Relaxed structures from a DFT study of CO adsorbed on Al-terminated RuAl(100)

They can include metastable forms and reference structures, such as a clean host or a free molecule. Learned potentials proposed many of the starting structures, and made any amorphous part.

A slab (Al48CORu36), relaxed in rev-vdW-DF2 with the first 48 atoms held:
86
Lattice="10.7907 0 0 -4.1503 9.9606 0 0 0 25" pbc="T T F"
Al 0 0 6
Al 4.15 0.83 6
Al 8.3 1.66 6
Al 1.66 2.49 6
Al 5.81 3.32 6
Al -0.83 4.15 6
Al 3.32 4.98 6
Al 7.471 5.81 6
Al 0.83 6.64 6
Al 4.98 7.471 6
Al -1.66 8.3 6
Al 2.49 9.131 6
Ru 2.075 0.415 7.496
Ru 6.225 1.245 7.496
Ru -0.415 2.075 7.496
Ru 3.735 2.905 7.496
Ru 7.886 3.735 7.496
Ru 1.245 4.565 7.496
Ru 5.395 5.395 7.496
Ru -1.245 6.225 7.496
Ru 2.905 7.056 7.496
Ru 7.055 7.886 7.496
Ru 0.415 8.716 7.496
Ru 4.565 9.546 7.496
Al 0 0 8.993
Al 4.15 0.83 8.993
Al 8.3 1.66 8.993
Al 1.66 2.49 8.993
Al 5.81 3.32 8.993
Al -0.83 4.15 8.993
Al 3.32 4.98 8.993
Al 7.471 5.81 8.993
Al 0.83 6.64 8.993
Al 4.98 7.471 8.993
Al -1.66 8.3 8.993
Al 2.49 9.131 8.993
Ru 2.075 0.415 10.489
Ru 6.225 1.245 10.489
Ru -0.415 2.075 10.489
Ru 3.735 2.905 10.489
Ru 7.886 3.735 10.489
Ru 1.245 4.565 10.489
Ru 5.395 5.395 10.489
Ru -1.245 6.225 10.489
Ru 2.905 7.056 10.489
Ru 7.055 7.886 10.489
Ru 0.415 8.716 10.489
Ru 4.565 9.546 10.489
Al 10.78 0.01 11.973
Al 4.171 0.823 11.967
Al 8.306 1.671 11.988
Al 1.646 2.507 11.967
Al 5.823 3.314 11.968
Al -0.831 4.141 11.994
Al 3.309 4.989 11.968
Al 7.489 5.782 11.976
Al 0.838 6.649 11.988
Al 4.947 7.476 11.976
Al -1.647 8.294 11.973
Al 2.481 9.126 11.994
Ru 7.036 7.857 13.393
Ru 2.083 0.426 13.463
Ru 6.226 1.252 13.542
Ru 3.739 2.911 13.51
Ru 1.251 4.569 13.542
Ru 5.401 5.404 13.473
Ru -0.404 2.041 13.584
Ru 7.887 3.752 13.571
Ru -1.253 6.255 13.555
Ru 2.92 7.063 13.571
Ru 0.379 8.713 13.584
Ru 4.596 9.55 13.555
Al 4.129 0.842 14.791
Al 8.303 1.653 14.818
Al 1.679 2.475 14.791
Al 5.802 3.354 14.791
Al -0.825 4.159 14.799
Al 3.354 4.986 14.791
Al 0.823 6.64 14.818
Al 2.496 9.139 14.799
Al 7.457 5.834 14.941
Al 5.007 7.467 14.941
Al -1.78 8.348 14.908
Al -4.061 9.868 14.908
C 6.858 7.59 15.655
O -3.177 8.722 16.218

A slab (Al48CORu36), relaxed in rev-vdW-DF2 with the first 48 atoms held:
86
Lattice="10.7907 0 0 -4.1503 9.9606 0 0 0 25" pbc="T T F"
Al 0 0 6
Al 4.15 0.83 6
Al 8.3 1.66 6
Al 1.66 2.49 6
Al 5.81 3.32 6
Al -0.83 4.15 6
Al 3.32 4.98 6
Al 7.471 5.81 6
Al 0.83 6.64 6
Al 4.98 7.471 6
Al -1.66 8.3 6
Al 2.49 9.131 6
Ru 2.075 0.415 7.496
Ru 6.225 1.245 7.496
Ru -0.415 2.075 7.496
Ru 3.735 2.905 7.496
Ru 7.886 3.735 7.496
Ru 1.245 4.565 7.496
Ru 5.395 5.395 7.496
Ru -1.245 6.225 7.496
Ru 2.905 7.056 7.496
Ru 7.055 7.886 7.496
Ru 0.415 8.716 7.496
Ru 4.565 9.546 7.496
Al 0 0 8.993
Al 4.15 0.83 8.993
Al 8.3 1.66 8.993
Al 1.66 2.49 8.993
Al 5.81 3.32 8.993
Al -0.83 4.15 8.993
Al 3.32 4.98 8.993
Al 7.471 5.81 8.993
Al 0.83 6.64 8.993
Al 4.98 7.471 8.993
Al -1.66 8.3 8.993
Al 2.49 9.131 8.993
Ru 2.075 0.415 10.489
Ru 6.225 1.245 10.489
Ru -0.415 2.075 10.489
Ru 3.735 2.905 10.489
Ru 7.886 3.735 10.489
Ru 1.245 4.565 10.489
Ru 5.395 5.395 10.489
Ru -1.245 6.225 10.489
Ru 2.905 7.056 10.489
Ru 7.055 7.886 10.489
Ru 0.415 8.716 10.489
Ru 4.565 9.546 10.489
Al 0 0 11.974
Al 4.144 0.829 11.97
Al 8.299 1.661 11.968
Al 1.661 2.491 11.969
Al 5.811 3.32 11.967
Al -0.828 4.144 11.97
Al 3.32 4.98 11.968
Al 7.469 5.816 11.97
Al 0.83 6.641 11.967
Al 4.98 7.47 11.969
Al -1.658 8.299 11.968
Al 2.496 9.131 11.97
Ru 2.059 0.41 13.531
Ru 6.222 1.245 13.529
Ru -0.413 2.059 13.531
Ru 3.736 2.906 13.532
Ru 7.885 3.738 13.53
Ru 1.246 4.566 13.532
Ru 5.394 5.394 13.531
Ru -1.244 6.223 13.529
Ru 2.904 7.054 13.531
Ru 7.054 7.902 13.531
Ru 0.418 8.716 13.529
Ru 4.581 9.55 13.531
Al 4.139 0.828 14.784
Al 8.302 1.659 14.79
Al 1.657 2.485 14.791
Al 5.812 3.319 14.795
Al -0.828 4.14 14.784
Al 3.32 4.98 14.798
Al 7.469 5.821 14.784
Al 0.828 6.641 14.795
Al 4.984 7.475 14.791
Al -1.661 8.301 14.79
Al 2.501 9.133 14.784
Al 0 0 14.9
C 0.001 -0.001 16.916
O -4.148 9.959 18.071

A slab (Al48CORu36), relaxed in rev-vdW-DF2 with the first 48 atoms held:
86
Lattice="10.7907 0 0 -4.1503 9.9606 0 0 0 25" pbc="T T F"
Al 0 0 6
Al 4.15 0.83 6
Al 8.3 1.66 6
Al 1.66 2.49 6
Al 5.81 3.32 6
Al -0.83 4.15 6
Al 3.32 4.98 6
Al 7.471 5.81 6
Al 0.83 6.64 6
Al 4.98 7.471 6
Al -1.66 8.3 6
Al 2.49 9.131 6
Ru 2.075 0.415 7.496
Ru 6.225 1.245 7.496
Ru -0.415 2.075 7.496
Ru 3.735 2.905 7.496
Ru 7.886 3.735 7.496
Ru 1.245 4.565 7.496
Ru 5.395 5.395 7.496
Ru -1.245 6.225 7.496
Ru 2.905 7.056 7.496
Ru 7.055 7.886 7.496
Ru 0.415 8.716 7.496
Ru 4.565 9.546 7.496
Al 0 0 8.993
Al 4.15 0.83 8.993
Al 8.3 1.66 8.993
Al 1.66 2.49 8.993
Al 5.81 3.32 8.993
Al -0.83 4.15 8.993
Al 3.32 4.98 8.993
Al 7.471 5.81 8.993
Al 0.83 6.64 8.993
Al 4.98 7.471 8.993
Al -1.66 8.3 8.993
Al 2.49 9.131 8.993
Ru 2.075 0.415 10.489
Ru 6.225 1.245 10.489
Ru -0.415 2.075 10.489
Ru 3.735 2.905 10.489
Ru 7.886 3.735 10.489
Ru 1.245 4.565 10.489
Ru 5.395 5.395 10.489
Ru -1.245 6.225 10.489
Ru 2.905 7.056 10.489
Ru 7.055 7.886 10.489
Ru 0.415 8.716 10.489
Ru 4.565 9.546 10.489
Al 0.021 0.009 11.945
Al 1.66 2.468 11.945
Al 3.321 5.003 11.945
Al 4.959 7.462 11.945
Al 4.159 0.821 11.976
Al 8.297 1.664 11.952
Al 5.815 3.318 11.952
Al -0.835 4.152 11.952
Al 7.474 5.806 11.952
Al 0.822 6.651 11.977
Al -1.648 8.296 11.977
Al 2.477 9.134 11.977
Ru 2.118 0.386 13.54
Ru -0.407 2.07 13.525
Ru 3.729 2.944 13.484
Ru 7.886 3.735 13.505
Ru 1.251 4.526 13.484
Ru 5.387 5.401 13.526
Ru 2.863 7.084 13.54
Ru 7.017 7.876 13.484
Ru 4.603 9.555 13.484
Ru 6.211 1.224 13.554
Ru -1.231 6.247 13.554
Ru 0.415 8.715 14.203
Al 0.02 0.01 14.772
Al 8.306 1.676 14.774
Al 1.658 2.468 14.772
Al 5.822 3.332 14.774
Al -0.842 4.139 14.774
Al 3.322 5.002 14.772
Al 7.465 5.794 14.774
Al 4.961 7.461 14.772
Al 4.111 1.065 14.856
Al 0.87 6.404 14.856
Al -1.893 8.247 14.857
Al 2.724 9.185 14.857
C 0.416 8.714 16.045
O 0.415 8.715 17.232

A slab (Al48CORu36), relaxed in rev-vdW-DF2 with the first 48 atoms held:
86
Lattice="10.7907 0 0 -4.1503 9.9606 0 0 0 25" pbc="T T F"
Al 0 0 6
Al 4.15 0.83 6
Al 8.3 1.66 6
Al 1.66 2.49 6
Al 5.81 3.32 6
Al -0.83 4.15 6
Al 3.32 4.98 6
Al 7.471 5.81 6
Al 0.83 6.64 6
Al 4.98 7.471 6
Al -1.66 8.3 6
Al 2.49 9.131 6
Ru 2.075 0.415 7.496
Ru 6.225 1.245 7.496
Ru -0.415 2.075 7.496
Ru 3.735 2.905 7.496
Ru 7.886 3.735 7.496
Ru 1.245 4.565 7.496
Ru 5.395 5.395 7.496
Ru -1.245 6.225 7.496
Ru 2.905 7.056 7.496
Ru 7.055 7.886 7.496
Ru 0.415 8.716 7.496
Ru 4.565 9.546 7.496
Al 0 0 8.993
Al 4.15 0.83 8.993
Al 8.3 1.66 8.993
Al 1.66 2.49 8.993
Al 5.81 3.32 8.993
Al -0.83 4.15 8.993
Al 3.32 4.98 8.993
Al 7.471 5.81 8.993
Al 0.83 6.64 8.993
Al 4.98 7.471 8.993
Al -1.66 8.3 8.993
Al 2.49 9.131 8.993
Ru 2.075 0.415 10.489
Ru 6.225 1.245 10.489
Ru -0.415 2.075 10.489
Ru 3.735 2.905 10.489
Ru 7.886 3.735 10.489
Ru 1.245 4.565 10.489
Ru 5.395 5.395 10.489
Ru -1.245 6.225 10.489
Ru 2.905 7.056 10.489
Ru 7.055 7.886 10.489
Ru 0.415 8.716 10.489
Ru 4.565 9.546 10.489
Al 4.157 0.822 11.96
Al 8.298 1.665 11.956
Al 1.666 2.489 11.956
Al 5.806 3.34 11.967
Al -0.832 4.153 11.955
Al 3.316 5.002 12.009
Al 7.449 5.811 11.97
Al 0.852 6.64 11.976
Al 4.959 7.469 12.005
Al -1.653 8.297 11.961
Al 2.504 9.103 11.981
Al -4.147 9.954 11.96
Ru 2.091 0.404 13.51
Ru 6.227 1.265 13.504
Ru -0.416 2.083 13.497
Ru 3.739 2.886 13.521
Ru 7.887 3.738 13.524
Ru 1.25 4.564 13.515
Ru 5.367 5.415 13.528
Ru -1.263 6.219 13.505
Ru 7.064 7.888 13.542
Ru 0.444 8.697 13.539
Ru 4.575 9.561 13.522
Ru 2.949 7.029 13.794
Al 0.02 0.035 14.776
Al 4.159 0.816 14.779
Al 8.309 1.664 14.78
Al 1.642 2.463 14.773
Al 5.809 3.353 14.778
Al -0.822 4.15 14.777
Al 7.439 5.8 14.785
Al 0.751 6.595 14.804
Al -1.647 8.297 14.783
Al 2.5 9.221 14.792
Al 3.25 4.728 15.005
Al 5.132 7.641 14.966
C 3.484 6.502 15.718
O 4.231 7.197 16.543
